Relaxed structures from a DFT study of interstitial H near the interface of Si4O5N2 on Si(001)

They can include metastable forms and reference structures, such as a clean host or a free molecule. Learned potentials proposed many of the starting structures, and made any amorphous part.

A periodic cell (H7N22O54Si154, net moment 1 μB), relaxed in r2SCAN:
237
Lattice="11.5491 0 0 0 11.5491 0 -0.5436 -0.5228 28.8671" pbc="T T T"
O 10.901 7.295 0.163
O 3.272 11.33 0.288
O 0.38 11.351 0.281
Si 10.287 11.42 0.487
Si 2.185 3.558 0.65
Si 9.286 3.842 0.563
O 5.128 6.023 0.583
Si 4.554 7.535 0.638
Si 4.911 11.253 0.599
Si 5.183 3.28 0.819
Si 9.455 7.45 1
Si 2.255 7.59 1.005
Si 1.826 11.354 1.102
Si 9.545 1.785 1.799
O 5.532 8.079 1.823
Si 9.534 9.587 1.946
Si 5.454 5.235 2.026
Si 1.779 5.527 2.014
Si 5.457 1.443 2.114
Si 1.821 1.825 2.224
Si 9.359 5.517 2.221
Si 5.5 9.675 2.259
Si 1.801 9.427 2.365
Si 7.551 1.703 3.222
Si 7.582 9.678 3.346
Si 11.337 1.858 3.404
Si 7.367 5.608 3.401
Si 11.386 5.559 3.417
Si 3.632 5.56 3.5
Si 11.322 9.459 3.503
Si 3.679 1.721 3.622
Si 3.669 9.568 3.73
Si 7.445 7.644 4.646
Si 7.444 3.624 4.682
Si 7.569 -0.063 4.805
Si 11.337 7.497 4.801
Si 11.353 11.449 4.78
Si 3.676 3.684 4.91
Si 11.361 3.707 4.851
Si 3.674 7.515 4.869
Si 3.63 11.447 5.046
Si 9.352 3.649 6.084
Si 9.342 7.587 6.053
Si 9.466 -0.106 6.187
Si 1.724 3.68 6.24
Si 5.627 3.671 6.207
Si 1.712 7.538 6.191
Si 5.623 7.561 6.173
Si 5.649 11.427 6.215
Si 1.659 -0.114 6.252
Si 9.062 5.631 7.266
Si 5.64 5.627 7.539
Si 1.71 9.477 7.539
Si 5.612 9.483 7.547
Si 9.436 9.477 7.508
Si 1.723 1.78 7.615
Si 5.619 1.768 7.588
Si 9.445 1.797 7.568
Si 1.809 5.628 7.576
H 10.432 5.636 8.167
Si 3.681 1.754 8.926
Si 7.531 1.757 8.94
Si 3.723 5.636 8.924
Si 3.652 9.497 8.876
Si 7.535 9.494 8.907
Si 11.359 9.485 8.903
Si 11.365 1.783 8.957
Si 7.486 5.632 8.963
Si 0.148 5.632 9.2
Si -0.169 -0.159 10.316
Si 3.666 -0.166 10.29
Si 7.53 -0.158 10.324
Si 3.702 3.676 10.268
Si 7.541 3.676 10.277
Si -0.121 7.644 10.348
Si 3.678 7.6 10.262
Si 7.551 7.591 10.281
Si -0.121 3.642 10.374
Si 9.45 3.646 11.633
Si 5.618 3.686 11.636
Si 9.476 7.608 11.642
Si 5.603 7.664 11.616
Si 1.775 -0.17 11.699
Si 5.574 -0.158 11.669
Si 9.464 -0.153 11.688
Si 1.821 3.634 11.688
Si 1.796 7.585 11.704
Si 9.497 5.616 12.855
Si 5.553 5.698 12.855
Si 5.581 1.759 13.028
Si 1.776 5.588 12.98
Si 1.782 1.737 13.101
Si 9.46 1.759 13.069
Si 1.838 9.482 13.118
Si 5.634 9.528 13.122
Si 9.465 9.499 13.087
Si 7.53 5.775 14.053
Si -0.197 5.439 14.262
Si 3.713 5.675 14.325
Si 7.496 1.724 14.395
Si -0.133 9.424 14.413
Si -0.165 1.707 14.457
Si 3.707 1.804 14.469
Si 7.573 9.629 14.527
Si 3.743 9.471 14.555
Si 7.341 3.859 15.298
Si -0.112 7.367 15.539
Si 7.541 7.551 15.599
Si -0.169 -0.238 15.826
Si -0.25 3.614 15.848
Si 3.629 3.808 15.764
Si 3.765 -0.101 15.851
Si 3.749 7.476 15.888
Si 7.637 -0.013 16.072
Si 9.08 3.859 16.761
Si 5.638 4.447 16.816
Si 9.498 7.087 16.784
Si 1.697 6.882 16.941
Si 1.765 0.174 17.041
Si 5.792 6.8 16.957
H 1.748 1.673 17.053
Si 1.716 4.374 17.078
Si 5.602 -0.044 17.339
N 9.298 5.431 17.419
Si 9.694 -0.04 17.488
O 8.317 2.763 17.797
O 1.379 7.846 18.242
O 5.385 10.109 18.24
O 6.056 3.957 18.364
N 9.779 7.636 18.424
O 10.256 1.12 18.539
N 5.667 1.345 18.452
O 6.29 6.978 18.516
O 9.477 10.237 18.476
Si 6.916 2.602 18.626
O 1.992 3.711 18.564
Si 9.708 6.007 18.955
Si 1.855 -0.055 19.377
Si 9.39 8.936 19.433
O 11.14 5.441 19.465
N 3.571 -0.105 19.632
O 3.422 8.666 19.579
Si 4.437 9.937 19.574
Si 1.812 8.374 19.702
Si 4.551 1.32 19.81
Si 7.141 7.059 19.895
Si 10.876 1.324 20.044
N 1.054 1.487 19.965
Si 1.931 3.038 20.043
N 7.803 8.662 20.026
O 7.418 2.319 20.13
N 8.488 5.919 20.128
N 1.191 9.99 20.068
N 3.493 2.525 20.584
O 1.359 7.1 20.692
O 7.563 -0.305 20.818
Si 0.448 5.699 20.827
O 10.374 9.025 20.774
O 5.415 9.7 20.839
O 10.605 -0.004 20.916
O 10.153 2.506 20.896
H 6.146 6.827 20.942
O 1.33 4.293 20.985
Si 7.022 9.741 21.084
Si -0.102 10.195 21.189
Si 7.057 1.181 21.252
N 5.377 1.16 21.365
Si 9.013 5.641 21.735
N 10.747 5.866 22.034
H 2.909 0.522 22.098
Si 3.885 1.615 22.087
O 8.623 4.152 22.23
Si 9.261 2.672 22.266
O 8.012 1.644 22.471
O 8.097 6.69 22.562
O 7.326 9.269 22.618
O 0.535 10.378 22.679
Si 7.228 7.812 23.323
O 5.639 7.427 23.363
O 10.193 2.453 23.558
O 3.941 2.058 23.656
H 1.243 4.721 23.742
Si 10.954 6.161 23.722
O 10.791 7.747 24.07
Si 1.003 10.894 24.17
H 7.071 4.375 24.336
N 0.855 5.463 24.311
O 3.218 8.086 24.328
O 2.512 -0.065 24.372
O 9.642 5.532 24.464
O 0.054 0.559 24.643
Si 4.7 7.51 24.679
Si 3.575 1.044 24.919
Si 10.483 1.675 24.941
N 7.83 7.745 24.925
N 0.87 9.485 25.126
N 7.103 4.948 25.168
Si 8.377 6.082 25.321
Si 10.896 8.758 25.341
O 4.911 0.276 25.415
O 4.593 6.025 25.364
O 9.781 9.92 25.424
Si 2.189 8.501 25.536
O 9.196 0.929 25.585
N 5.37 8.618 25.812
O 10.985 2.794 25.981
Si 1.341 5.552 25.966
Si 7.051 8.831 26.033
N 7.262 10.554 26.016
O 3.019 1.95 26.139
Si 5.723 5.143 26.162
O 1.803 7.08 26.215
Si 8.889 11.023 26.229
O 2.469 4.472 26.393
Si 5.924 -0.08 26.648
O 2.952 9.385 26.641
O 10.868 7.918 26.719
N 5.087 3.671 26.789
N 8.859 6.155 26.947
Si 3.392 3.289 27.013
N -0.004 5.261 27.01
Si 4.444 9.1 27.161
O 6.483 1.297 27.3
Si -0.406 3.623 27.35
O 6.281 6.034 27.412
Si 10.448 6.515 27.426
O 7.44 8.383 27.552
O 9.211 11.023 27.823
Si 6.069 2.752 27.923
Si 7.612 6.796 27.946
N 5.086 10.538 27.87
O 0.712 2.832 28.196
O 4.358 7.882 28.203
O 9.882 3.606 28.327
O 7.422 3.449 28.468
H 1.189 7.313 28.519
N 3.178 2.989 28.726

A periodic cell (H7N22O54Si154, net moment 1 μB), relaxed in r2SCAN:
237
Lattice="11.5491 0 0 0 11.5491 0 -0.5436 -0.5228 28.8671" pbc="T T T"
O 10.906 7.293 0.163
O 3.294 11.324 0.312
O 0.387 11.351 0.294
Si 10.293 11.419 0.494
Si 2.191 3.557 0.65
Si 9.292 3.843 0.566
O 5.139 6.022 0.59
Si 4.565 7.534 0.647
Si 4.935 11.251 0.619
Si 5.191 3.282 0.822
Si 9.461 7.447 1.002
Si 2.265 7.587 1.008
Si 1.839 11.351 1.111
Si 9.552 1.788 1.806
O 5.547 8.071 1.833
Si 5.461 5.234 2.035
Si 1.784 5.525 2.016
Si 9.542 9.58 1.955
Si 5.473 1.455 2.131
Si 1.831 1.825 2.225
Si 9.368 5.515 2.226
Si 5.521 9.662 2.282
Si 1.81 9.423 2.369
Si 7.571 1.716 3.255
Si 11.348 1.855 3.403
Si 7.379 5.604 3.412
Si 11.395 5.557 3.422
Si 7.603 9.655 3.381
Si 3.636 5.558 3.505
Si 11.332 9.457 3.504
Si 3.686 1.725 3.629
Si 3.675 9.56 3.737
Si 7.475 3.643 4.722
Si 7.477 7.614 4.692
Si 7.577 -0.067 4.815
Si 11.369 3.698 4.849
Si 11.345 7.501 4.801
Si 11.358 11.447 4.777
Si 3.68 3.688 4.92
Si 3.68 7.507 4.879
Si 3.639 11.445 5.045
Si 9.399 3.686 6.136
Si 9.391 7.543 6.109
Si 9.473 -0.107 6.189
Si 1.722 3.685 6.246
Si 5.628 3.671 6.215
Si 1.71 7.53 6.197
Si 5.625 7.554 6.184
Si 1.666 11.434 6.244
Si 5.653 11.425 6.218
Si 9.374 5.627 7.475
Si 1.71 9.48 7.532
Si 5.615 9.481 7.55
Si 9.44 9.477 7.506
Si 1.724 1.774 7.609
Si 5.623 1.765 7.592
Si 9.45 1.793 7.566
Si 1.71 5.627 7.596
Si 5.622 5.625 7.553
Si 3.679 1.752 8.921
Si 7.535 1.759 8.943
Si 3.673 5.633 8.922
Si 7.523 5.629 8.929
Si 3.649 9.497 8.871
Si 7.537 9.49 8.909
Si 11.36 9.502 8.896
Si 11.367 1.764 8.95
Si 11.207 5.633 9.02
H 9.904 5.643 9.981
Si -0.176 -0.161 10.32
Si 3.661 -0.168 10.285
Si 7.526 -0.16 10.32
Si -0.144 3.641 10.322
Si 3.698 3.675 10.264
Si 7.542 3.685 10.271
Si -0.142 7.644 10.3
Si 3.674 7.599 10.256
Si 7.551 7.58 10.274
Si 9.454 3.628 11.627
Si 5.616 3.687 11.626
Si 9.479 7.623 11.637
Si 5.601 7.659 11.606
Si 1.767 -0.17 11.69
Si 5.568 -0.16 11.664
Si 9.454 -0.154 11.69
Si 1.799 3.649 11.651
Si 1.775 7.571 11.669
Si 9.498 5.614 12.833
Si 5.548 5.696 12.848
Si 5.569 1.76 13.019
Si 1.763 5.588 12.967
Si 1.755 1.75 13.074
Si 9.441 1.755 13.07
Si 1.812 9.47 13.093
Si 5.622 9.523 13.113
Si 9.446 9.501 13.089
Si 7.531 5.775 14.038
Si -0.207 5.439 14.253
Si 3.704 5.674 14.311
Si -0.181 1.707 14.449
Si 7.48 1.721 14.393
Si 3.684 1.811 14.446
Si -0.149 9.424 14.406
Si 3.722 9.463 14.536
Si 7.557 9.63 14.526
Si 7.335 3.861 15.288
Si -0.12 7.365 15.532
Si 7.535 7.548 15.59
Si -0.178 -0.237 15.82
Si 3.745 -0.1 15.829
Si -0.259 3.614 15.841
Si 3.617 3.809 15.752
Si 3.739 7.474 15.878
Si 7.622 -0.014 16.07
Si 9.071 3.859 16.754
Si 5.629 4.447 16.803
Si 9.491 7.085 16.779
Si 5.785 6.799 16.949
Si 1.688 6.881 16.934
Si 1.754 0.174 17.035
H 1.739 1.673 17.049
Si 1.707 4.372 17.072
Si 5.585 -0.043 17.327
N 9.289 5.429 17.415
Si 9.684 -0.04 17.484
O 8.307 2.761 17.787
O 1.372 7.846 18.236
O 5.366 10.109 18.225
N 5.653 1.344 18.443
O 6.046 3.955 18.352
N 9.774 7.634 18.42
O 10.245 1.119 18.537
O 6.285 6.976 18.508
O 9.474 10.235 18.47
Si 6.905 2.6 18.616
O 1.986 3.71 18.558
Si 9.701 6.006 18.951
Si 1.846 -0.055 19.371
Si 9.385 8.935 19.428
O 11.132 5.439 19.463
N 3.562 -0.105 19.628
O 3.414 8.665 19.575
Si 4.428 9.937 19.566
Si 1.805 8.373 19.696
Si 4.542 1.319 19.805
Si 7.135 7.059 19.889
Si 10.869 1.323 20.041
N 1.047 1.486 19.96
Si 1.924 3.038 20.038
N 7.797 8.662 20.02
O 7.407 2.319 20.12
N 8.482 5.92 20.126
N 1.183 9.989 20.063
N 3.485 2.525 20.581
O 1.353 7.1 20.686
O 7.558 -0.304 20.812
Si 0.442 5.699 20.823
O 10.368 9.025 20.771
O 5.411 9.701 20.828
O 10.601 -0.005 20.916
O 10.147 2.505 20.895
H 6.139 6.829 20.936
O 1.323 4.293 20.98
Si 7.016 9.741 21.077
Si 7.05 1.182 21.244
Si -0.107 10.194 21.188
N 5.37 1.158 21.358
Si 9.009 5.643 21.733
N 10.744 5.867 22.032
H 2.901 0.524 22.097
Si 3.88 1.613 22.084
O 8.619 4.154 22.228
Si 9.254 2.673 22.264
O 8.003 1.647 22.464
O 8.093 6.692 22.561
O 7.321 9.271 22.611
O 0.534 10.375 22.677
Si 7.227 7.816 23.322
O 5.638 7.431 23.367
O 10.184 2.453 23.559
O 3.945 2.053 23.655
H 1.239 4.717 23.743
Si 10.954 6.162 23.72
O 10.796 7.748 24.071
Si 1.004 10.895 24.168
H 7.069 4.381 24.335
N 0.856 5.463 24.309
O 3.222 8.094 24.335
O 2.513 -0.066 24.373
O 9.642 5.535 24.462
O 0.054 0.561 24.635
Si 4.702 7.515 24.686
Si 3.578 1.043 24.92
Si 10.484 1.676 24.94
N 7.831 7.749 24.925
N 0.873 9.488 25.129
N 7.103 4.953 25.168
Si 8.379 6.086 25.32
Si 10.9 8.759 25.343
O 4.911 0.274 25.423
O 4.594 6.029 25.37
O 9.784 9.921 25.427
Si 2.192 8.505 25.542
O 9.201 0.929 25.591
N 5.373 8.622 25.821
O 10.991 2.794 25.979
Si 1.343 5.552 25.965
Si 7.054 8.834 26.036
N 7.267 10.556 26.022
O 3.023 1.952 26.138
Si 5.726 5.146 26.164
O 1.804 7.08 26.215
Si 8.894 11.023 26.235
O 2.472 4.473 26.393
Si 5.928 -0.079 26.655
O 10.872 7.919 26.721
O 2.954 9.383 26.653
N 5.091 3.674 26.791
N 8.863 6.156 26.946
Si 3.397 3.29 27.013
N 0 5.261 27.009
Si 4.448 9.103 27.171
O 6.487 1.3 27.303
Si -0.401 3.622 27.35
O 6.285 6.036 27.415
Si 10.452 6.514 27.425
O 7.447 8.384 27.555
O 9.22 11.021 27.828
Si 6.074 2.756 27.925
Si 7.618 6.797 27.948
N 5.095 10.54 27.881
O 0.719 2.832 28.195
O 4.368 7.887 28.216
O 9.888 3.602 28.328
O 7.428 3.451 28.471
H 1.202 7.308 28.52
N 3.185 2.989 28.728

A periodic cell (H7N22O54Si154, net moment 1 μB), relaxed in r2SCAN:
237
Lattice="11.5491 0 0 0 11.5491 0 -0.5436 -0.5228 28.8671" pbc="T T T"
O 10.911 7.291 0.162
O 0.394 11.341 0.298
O 3.301 11.298 0.322
Si 10.3 11.409 0.498
Si 2.196 3.551 0.649
Si 9.298 3.838 0.565
O 5.14 6.019 0.582
Si 4.568 7.532 0.645
Si 4.945 11.243 0.622
Si 5.196 3.278 0.821
Si 9.467 7.442 1.002
Si 2.27 7.586 1.008
Si 1.844 11.337 1.119
Si 9.559 1.781 1.805
O 5.552 8.063 1.832
Si 5.467 5.234 2.028
Si 1.794 5.522 2.012
Si 9.55 9.571 1.964
Si 5.478 1.448 2.127
Si 1.84 1.816 2.224
Si 9.376 5.51 2.225
Si 5.537 9.654 2.283
Si 1.811 9.411 2.382
Si 7.577 1.702 3.25
Si 11.354 1.841 3.402
Si 7.383 5.601 3.404
Si 11.406 5.551 3.416
Si 7.616 9.639 3.394
Si 3.647 5.558 3.5
Si 11.331 9.44 3.521
Si 3.695 1.721 3.628
Si 3.688 9.564 3.733
Si 7.477 3.637 4.703
Si 7.499 7.593 4.712
Si 7.582 -0.077 4.819
Si 11.389 3.693 4.837
Si 11.353 7.477 4.821
Si 11.36 11.435 4.785
Si 3.696 3.686 4.912
Si 3.698 7.513 4.867
Si 3.64 11.444 5.048
Si 9.406 3.66 6.097
Si 9.405 7.497 6.148
Si 1.743 3.681 6.236
Si 5.642 3.67 6.212
Si 1.739 7.535 6.185
Si 5.635 7.557 6.183
Si 5.656 11.425 6.22
Si 9.475 11.417 6.196
Si 1.667 11.434 6.252
Si 5.639 5.63 7.547
Si 1.708 9.476 7.536
Si 9.443 9.452 7.516
Si 1.724 1.78 7.613
Si 5.625 1.767 7.593
Si 9.452 1.785 7.552
Si 9.425 5.502 7.63
Si 1.76 5.633 7.575
Si 5.616 9.482 7.552
H 9.49 4.134 8.525
Si 3.679 1.757 8.922
Si 7.537 1.778 8.939
Si 3.701 5.633 8.924
Si 3.648 9.499 8.873
Si 7.535 9.501 8.912
Si 11.358 9.498 8.906
Si 11.361 1.799 8.953
Si -0.142 5.663 8.961
Si 7.488 5.657 8.978
Si 3.66 -0.163 10.286
Si -0.176 -0.143 10.309
Si 7.525 -0.142 10.317
Si -0.157 3.711 10.303
Si 3.686 3.678 10.27
Si 7.508 3.697 10.285
Si -0.16 7.617 10.291
Si 3.662 7.601 10.258
Si 7.524 7.608 10.295
Si 5.593 3.685 11.645
Si 9.439 3.659 11.611
Si 9.464 7.616 11.635
Si 5.578 7.67 11.623
Si 1.763 -0.163 11.689
Si 5.566 -0.153 11.664
Si 9.456 -0.144 11.683
Si 1.779 3.657 11.651
Si 1.758 7.569 11.67
Si 9.481 5.622 12.846
Si 5.535 5.7 12.856
Si 5.559 1.76 13.029
Si 1.759 5.591 12.971
Si 1.751 1.757 13.071
Si 9.444 1.774 13.054
Si 1.808 9.474 13.089
Si 5.614 9.534 13.12
Si 9.45 9.506 13.078
Si 7.516 5.782 14.047
Si -0.213 5.445 14.254
Si 3.695 5.681 14.32
Si -0.185 1.716 14.444
Si 7.482 1.732 14.385
Si -0.152 9.428 14.404
Si 3.675 1.813 14.452
Si 3.714 9.47 14.539
Si 7.557 9.633 14.521
Si 7.328 3.865 15.291
Si -0.125 7.37 15.532
Si 7.529 7.556 15.596
Si -0.186 -0.23 15.816
Si 3.735 -0.096 15.834
Si -0.264 3.619 15.84
Si 3.612 3.813 15.757
Si 3.733 7.482 15.883
Si 7.622 -0.008 16.064
Si 9.067 3.863 16.754
Si 5.624 4.45 16.808
Si 9.486 7.089 16.78
Si 1.682 6.886 16.936
Si 1.744 0.179 17.036
Si 5.779 6.804 16.954
H 1.728 1.677 17.051
Si 1.702 4.377 17.073
Si 5.582 -0.039 17.322
N 9.287 5.433 17.416
Si 9.679 -0.037 17.484
O 8.305 2.764 17.788
O 1.364 7.849 18.238
O 5.367 10.113 18.222
N 5.652 1.347 18.44
O 6.043 3.958 18.356
N 9.772 7.636 18.421
O 10.242 1.12 18.538
O 6.281 6.977 18.513
O 9.47 10.237 18.47
Si 6.903 2.603 18.616
O 1.98 3.712 18.558
Si 9.7 6.008 18.952
Si 1.843 -0.054 19.371
Si 9.383 8.937 19.429
O 11.132 5.442 19.462
N 3.559 -0.104 19.624
O 3.412 8.667 19.569
Si 4.427 9.939 19.562
Si 1.803 8.375 19.696
Si 4.54 1.321 19.802
Si 7.134 7.059 19.892
Si 10.866 1.324 20.043
N 1.044 1.488 19.961
Si 1.922 3.039 20.038
N 7.796 8.663 20.022
O 7.405 2.319 20.12
N 8.483 5.92 20.127
N 1.183 9.991 20.065
N 3.483 2.526 20.579
O 1.354 7.101 20.686
O 7.557 -0.304 20.813
Si 0.442 5.7 20.822
O 10.367 9.026 20.771
O 5.408 9.702 20.825
O 10.6 -0.004 20.917
O 10.144 2.505 20.897
H 6.141 6.829 20.941
O 1.323 4.294 20.981
Si 7.014 9.742 21.078
Si 7.048 1.183 21.244
Si -0.108 10.195 21.189
N 5.367 1.157 21.355
Si 9.01 5.643 21.734
N 10.745 5.867 22.032
H 2.898 0.525 22.095
Si 3.878 1.613 22.082
O 8.619 4.155 22.231
Si 9.252 2.672 22.267
O 7.999 1.648 22.465
O 8.097 6.694 22.562
O 7.317 9.271 22.612
O 0.534 10.375 22.678
Si 7.228 7.816 23.323
O 5.64 7.427 23.368
O 10.18 2.448 23.561
O 3.947 2.051 23.653
H 1.245 4.719 23.741
Si 10.957 6.161 23.72
O 10.798 7.747 24.07
Si 1.007 10.893 24.168
H 7.072 4.381 24.334
N 0.859 5.461 24.309
O 3.225 8.091 24.334
O 2.516 -0.068 24.372
O 9.645 5.534 24.462
O 0.058 0.56 24.636
Si 4.705 7.512 24.687
Si 3.581 1.04 24.918
Si 10.487 1.673 24.942
N 7.834 7.748 24.925
N 0.876 9.486 25.129
N 7.107 4.952 25.168
Si 8.382 6.085 25.32
Si 10.903 8.757 25.342
O 4.916 0.272 25.421
O 4.597 6.027 25.372
O 9.787 9.919 25.427
Si 2.195 8.503 25.541
O 9.207 0.926 25.6
N 5.376 8.62 25.82
O 10.997 2.794 25.977
Si 1.348 5.55 25.964
Si 7.057 8.832 26.037
N 7.271 10.554 26.023
O 3.027 1.949 26.137
Si 5.73 5.144 26.165
O 1.808 7.078 26.215
Si 8.899 11.019 26.239
O 2.476 4.47 26.393
Si 5.932 -0.08 26.654
O 10.876 7.916 26.719
O 2.957 9.383 26.651
N 5.095 3.671 26.791
N 8.866 6.154 26.946
Si 3.401 3.287 27.013
N 0.004 5.258 27.01
Si 4.451 9.103 27.17
O 6.492 1.298 27.301
Si -0.396 3.619 27.349
O 6.29 6.033 27.416
Si 10.456 6.512 27.425
O 7.45 8.381 27.556
O 9.226 11.008 27.832
Si 6.079 2.753 27.924
Si 7.622 6.794 27.949
N 5.098 10.539 27.879
O 0.723 2.829 28.195
O 4.372 7.889 28.216
O 9.892 3.598 28.326
O 7.433 3.447 28.473
H 1.204 7.315 28.522
N 3.19 2.983 28.727

A periodic cell (H7N22O54Si154, net moment 1 μB), relaxed in r2SCAN:
237
Lattice="11.5491 0 0 0 11.5491 0 -0.5436 -0.5228 28.8671" pbc="T T T"
O 10.91 7.291 0.159
O 0.396 11.35 0.301
O 3.303 11.323 0.325
Si 10.301 11.417 0.499
Si 9.297 3.842 0.565
O 5.15 6.023 0.591
Si 4.946 11.251 0.625
Si 2.195 3.558 0.653
Si 4.572 7.534 0.651
Si 5.194 3.283 0.824
Si 9.466 7.446 1.001
Si 2.272 7.586 1.012
Si 1.846 11.35 1.122
Si 9.56 1.789 1.809
O 5.553 8.07 1.837
Si 5.47 5.234 2.036
Si 1.791 5.525 2.022
Si 9.551 9.577 1.959
Si 5.484 1.457 2.134
Si 1.837 1.827 2.232
Si 9.377 5.514 2.225
Si 5.533 9.661 2.287
Si 1.817 9.419 2.378
Si 7.583 1.72 3.263
Si 11.351 1.859 3.411
Si 7.389 5.602 3.416
Si 11.401 5.557 3.427
Si 7.615 9.649 3.39
Si 3.648 5.558 3.506
Si 11.336 9.451 3.513
Si 3.696 1.724 3.632
Si 3.687 9.561 3.74
Si 7.495 3.648 4.737
Si 7.496 7.606 4.707
Si 7.582 -0.068 4.816
Si 11.352 7.495 4.814
Si 11.36 11.445 4.78
Si 3.697 3.687 4.919
Si 11.375 3.702 4.861
Si 3.696 7.507 4.879
Si 3.639 11.445 5.05
Si 9.404 7.528 6.141
Si 9.475 -0.108 6.192
Si 1.742 3.684 6.24
Si 5.643 3.674 6.22
Si 9.412 3.701 6.167
Si 1.73 7.527 6.191
Si 5.64 7.549 6.189
Si 5.656 11.425 6.218
Si 1.663 11.432 6.251
Si 1.705 9.472 7.533
Si 5.615 9.48 7.548
Si 9.442 9.477 7.511
Si 1.721 1.779 7.61
Si 5.624 1.765 7.591
Si 9.452 1.791 7.572
Si 1.733 5.625 7.592
Si 5.656 5.625 7.567
Si 9.416 5.628 7.551
Si 3.677 1.75 8.916
Si 7.533 1.757 8.943
Si 3.696 5.632 8.917
Si 3.646 9.496 8.865
Si 7.533 9.493 8.908
Si 11.356 9.486 8.905
Si 11.364 1.777 8.958
Si 7.544 5.63 8.975
Si 11.339 5.631 8.952
Si 3.658 7.599 10.249
Si -0.173 -0.162 10.309
Si 3.658 -0.169 10.279
Si 7.52 -0.16 10.318
Si -0.181 3.682 10.308
Si 3.682 3.672 10.256
Si 7.524 3.668 10.288
Si -0.178 7.598 10.285
Si 7.529 7.598 10.29
H 9.436 5.701 11.122
Si 1.774 3.65 11.634
Si 9.434 3.564 11.642
Si 5.592 3.675 11.626
Si 5.576 7.671 11.608
Si 1.765 -0.171 11.684
Si 5.562 -0.162 11.66
Si 9.455 -0.158 11.671
Si 1.75 7.57 11.652
Si 9.458 7.669 11.651
Si 9.482 5.602 12.789
Si 5.524 5.694 12.829
Si 1.767 5.589 12.946
Si 5.561 1.753 13.019
Si 9.443 1.706 13.084
Si 1.748 1.752 13.06
Si 1.804 9.467 13.081
Si 5.613 9.528 13.114
Si 9.446 9.544 13.105
Si 7.511 5.777 14.001
Si -0.203 5.441 14.222
Si 3.694 5.673 14.306
Si -0.176 1.694 14.447
Si 7.474 1.709 14.389
Si 3.674 1.808 14.44
Si -0.147 9.433 14.407
Si 3.711 9.464 14.53
Si 7.549 9.642 14.524
Si 7.343 3.86 15.26
Si -0.129 7.364 15.512
Si 7.538 7.547 15.561
Si 3.615 3.807 15.744
Si -0.176 -0.237 15.827
Si 3.736 -0.101 15.824
Si -0.262 3.614 15.817
Si 3.735 7.475 15.869
Si 7.616 -0.013 16.074
Si 9.069 3.858 16.736
Si 5.635 4.446 16.779
Si 9.486 7.081 16.765
Si 5.789 6.798 16.927
Si 1.681 6.88 16.921
Si 1.753 0.177 17.038
H 1.739 1.676 17.05
Si 1.703 4.372 17.06
Si 5.578 -0.041 17.321
N 9.286 5.426 17.404
Si 9.681 -0.037 17.483
O 8.303 2.757 17.765
O 1.365 7.846 18.222
O 5.361 10.111 18.219
O 6.051 3.957 18.329
N 5.646 1.348 18.434
N 9.766 7.633 18.406
O 10.24 1.121 18.538
O 1.973 3.708 18.548
O 6.3 6.977 18.483
O 9.473 10.236 18.467
Si 6.904 2.599 18.6
Si 9.697 6.005 18.94
Si 1.844 -0.055 19.369
Si 9.383 8.933 19.42
O 11.128 5.441 19.454
N 3.56 -0.105 19.627
O 3.41 8.665 19.562
Si 4.424 9.937 19.56
Si 1.8 8.373 19.683
Si 4.538 1.322 19.798
Si 7.134 7.059 19.874
Si 10.866 1.321 20.042
N 1.044 1.485 19.958
Si 1.919 3.038 20.03
N 7.795 8.662 20.013
O 7.408 2.318 20.104
N 8.481 5.921 20.117
N 1.18 9.988 20.055
N 3.481 2.527 20.573
O 1.35 7.1 20.673
O 7.553 -0.304 20.803
Si 0.438 5.7 20.814
O 10.368 9.02 20.762
O 5.408 9.698 20.821
O 10.599 -0.008 20.914
O 10.147 2.504 20.896
H 6.131 6.826 20.914
O 1.319 4.294 20.972
Si 7.014 9.741 21.07
Si 7.049 1.185 21.233
Si -0.108 10.19 21.182
N 5.369 1.164 21.349
Si 9.007 5.646 21.726
N 10.742 5.87 22.025
H 2.9 0.527 22.093
Si 3.879 1.617 22.079
O 8.618 4.157 22.221
Si 9.252 2.675 22.263
O 8 1.65 22.454
O 8.09 6.695 22.552
O 7.319 9.273 22.605
O 0.537 10.37 22.671
Si 7.226 7.819 23.318
O 5.638 7.434 23.365
O 10.175 2.456 23.562
O 3.948 2.053 23.651
H 1.237 4.716 23.739
Si 10.955 6.165 23.715
O 10.797 7.75 24.067
Si 1.006 10.893 24.162
H 7.069 4.384 24.332
N 0.856 5.464 24.305
O 3.224 8.097 24.335
O 2.514 -0.064 24.369
O 9.641 5.538 24.455
O 0.053 0.56 24.622
Si 4.704 7.517 24.686
Si 3.58 1.043 24.917
Si 10.486 1.675 24.939
N 7.832 7.752 24.92
N 0.875 9.489 25.127
N 7.104 4.954 25.166
Si 8.38 6.088 25.317
Si 10.902 8.759 25.341
O 4.913 0.274 25.422
O 4.596 6.031 25.37
O 9.786 9.921 25.428
Si 2.194 8.506 25.542
O 9.207 0.929 25.598
N 5.375 8.623 25.822
O 11.003 2.79 25.976
Si 1.345 5.551 25.961
Si 7.057 8.835 26.035
N 7.271 10.558 26.023
O 3.027 1.953 26.136
Si 5.728 5.148 26.164
O 1.806 7.08 26.211
Si 8.899 11.022 26.24
O 2.473 4.472 26.39
Si 5.93 -0.077 26.655
O 10.876 7.917 26.717
O 2.956 9.382 26.655
N 5.093 3.675 26.791
N 8.866 6.157 26.942
Si 3.399 3.29 27.013
N 0.002 5.259 27.006
Si 4.451 9.105 27.173
O 6.489 1.302 27.301
Si -0.396 3.62 27.348
O 6.289 6.038 27.413
Si 10.455 6.513 27.422
O 7.452 8.384 27.552
O 9.228 11.017 27.832
Si 6.077 2.757 27.926
Si 7.622 6.797 27.946
N 5.098 10.542 27.882
O 0.721 2.834 28.2
O 4.373 7.89 28.22
O 9.887 3.598 28.319
O 7.43 3.452 28.475
H 1.208 7.307 28.524
N 3.188 2.989 28.729
